Relaxed structures: P-3m1 SnS2(0001) on Fm-3m SrSe(100)

5 cells of SnS2(0001) on 3 of SrSe(100), with [1-100] along [001]; the film is strained by +2.4% and −1.5% in the plane and −0.1% along its normal. The learned potential PET-MAD placed the film on the substrate, for up to three pairs of terminations. DFT then relaxed up to 6 Å on each side of the interface, with the rest of the substrate held and the rest of the film rigid, and the same atoms of each slab alone.

The interface (40 S, 18 Se, 20 Sn and 18 Sr atoms), relaxed in r2SCAN+rVV10:
96
Lattice="4.4203 4.4203 0 -8.8405 4.4203 0 0 0 53.76" pbc="T T F"
Se 0.001 0.004 7.188
Se -4.42 4.424 7.188
Se 0.001 4.425 7.188
Sr -2.209 2.214 7.27
Sr 2.212 2.214 7.27
Sr -2.209 6.634 7.27
Sr 0.005 0.005 10.307
Se -2.21 2.214 10.333
Se 2.211 2.214 10.333
Sr -4.415 4.425 10.307
Sr 0.005 4.425 10.307
Se -2.21 6.634 10.333
Se 0 0 13.443
Sr -2.21 2.21 13.443
Sr 2.21 2.21 13.443
Se -4.42 4.42 13.443
Se 0 4.42 13.443
Sr -2.21 6.63 13.443
Sr 0 0 16.569
Se -2.21 2.21 16.569
Se 2.21 2.21 16.569
Sr -4.42 4.42 16.569
Sr 0 4.42 16.569
Se -2.21 6.63 16.569
Sr -2.208 2.214 19.696
Sr 2.206 2.205 19.692
Se -4.418 4.42 19.706
Se 0.003 4.424 19.705
Se 4.414 4.414 19.7
Sr -2.208 6.63 19.696
Se -2.198 2.225 22.799
Se 2.189 2.189 22.776
Sr -4.418 4.426 22.824
Sr 0.01 4.426 22.821
Se -2.2 6.633 22.795
Sr -4.431 8.828 22.809
S -0.101 2.366 25.868
S -6.282 4.151 25.865
S -2.801 4.976 25.886
S 0.729 5.852 25.89
S -5.373 7.706 25.859
Sn -1.575 0.88 27.344
Sn -6.891 6.188 27.321
Sn -3.358 7.082 27.335
Sn -4.248 3.549 27.387
Sn -0.694 4.412 27.395
S -2.176 2.921 28.819
S 1.389 3.813 28.81
S -8.354 4.721 28.803
S -4.842 5.628 28.808
S -1.32 6.492 28.816
S -0.129 2.345 31.835
S -6.317 4.114 31.835
S -2.781 4.998 31.835
S 0.755 5.882 31.835
S -5.433 7.65 31.835
Sn -1.603 0.874 33.296
Sn -4.255 3.526 33.296
Sn -0.719 4.41 33.296
Sn -6.907 6.178 33.296
Sn -3.371 7.062 33.296
S -2.192 2.938 34.753
S 1.344 3.822 34.753
S -8.381 4.706 34.753
S -4.845 5.59 34.753
S -1.308 6.474 34.753
S -0.129 2.345 37.759
S -6.317 4.114 37.759
S -2.781 4.998 37.759
S 0.755 5.882 37.759
S -5.433 7.65 37.759
Sn -1.603 0.874 39.22
Sn -4.255 3.526 39.22
Sn -0.719 4.41 39.22
Sn -6.907 6.178 39.22
Sn -3.371 7.062 39.22
S -2.192 2.938 40.678
S 1.344 3.822 40.678
S -8.381 4.706 40.678
S -4.845 5.59 40.678
S -1.308 6.474 40.678
S -0.149 2.326 43.674
S -6.337 4.094 43.674
S -2.801 4.978 43.674
S 0.735 5.862 43.674
S -5.453 7.63 43.674
Sn -1.622 0.853 45.133
Sn -4.274 3.505 45.133
Sn -0.738 4.39 45.133
Sn -6.926 6.158 45.133
Sn -3.39 7.042 45.133
S -2.213 2.915 46.591
S 1.323 3.799 46.591
S -8.402 4.683 46.591
S -4.865 5.567 46.591
S -1.329 6.451 46.591

The strained slab of P-3m1 SnS2(0001) alone (40 S and 20 Sn atoms), relaxed in r2SCAN+rVV10:
60
Lattice="4.4203 4.4203 0 -8.8405 4.4203 0 0 0 34.56" pbc="T T F"
S -0.11 2.363 6.948
S -6.298 4.133 6.947
S -2.762 5.017 6.947
S 0.775 5.902 6.948
S -5.415 7.669 6.947
Sn -1.582 0.889 8.407
Sn -4.235 3.542 8.406
Sn -0.698 4.426 8.406
Sn -6.886 6.193 8.407
Sn -3.35 7.078 8.406
S -2.174 2.95 9.864
S 1.363 3.834 9.866
S -8.361 4.718 9.865
S -4.824 5.601 9.865
S -1.29 6.487 9.864
S -0.133 2.337 12.857
S -6.321 4.105 12.857
S -2.785 4.989 12.857
S 0.751 5.873 12.857
S -5.437 7.642 12.857
Sn -1.607 0.866 14.318
Sn -4.259 3.518 14.318
Sn -0.723 4.402 14.318
Sn -6.911 6.17 14.318
Sn -3.375 7.054 14.318
S -2.196 2.929 15.776
S 1.34 3.813 15.776
S -8.385 4.697 15.776
S -4.849 5.582 15.776
S -1.312 6.466 15.776
S -0.133 2.337 18.782
S -6.321 4.105 18.782
S -2.785 4.989 18.782
S 0.751 5.873 18.782
S -5.437 7.642 18.782
Sn -1.607 0.866 20.242
Sn -4.259 3.518 20.242
Sn -0.723 4.402 20.242
Sn -6.911 6.17 20.242
Sn -3.375 7.054 20.242
S -2.196 2.929 21.7
S 1.34 3.813 21.7
S -8.385 4.697 21.7
S -4.849 5.582 21.7
S -1.312 6.466 21.7
S -0.153 2.318 24.696
S -6.341 4.086 24.696
S -2.805 4.97 24.696
S 0.731 5.854 24.696
S -5.457 7.622 24.696
Sn -1.626 0.845 26.155
Sn -4.278 3.497 26.155
Sn -0.742 4.381 26.155
Sn -6.93 6.15 26.155
Sn -3.394 7.034 26.155
S -2.217 2.907 27.613
S 1.319 3.791 27.613
S -8.406 4.675 27.613
S -4.87 5.559 27.613
S -1.333 6.443 27.613
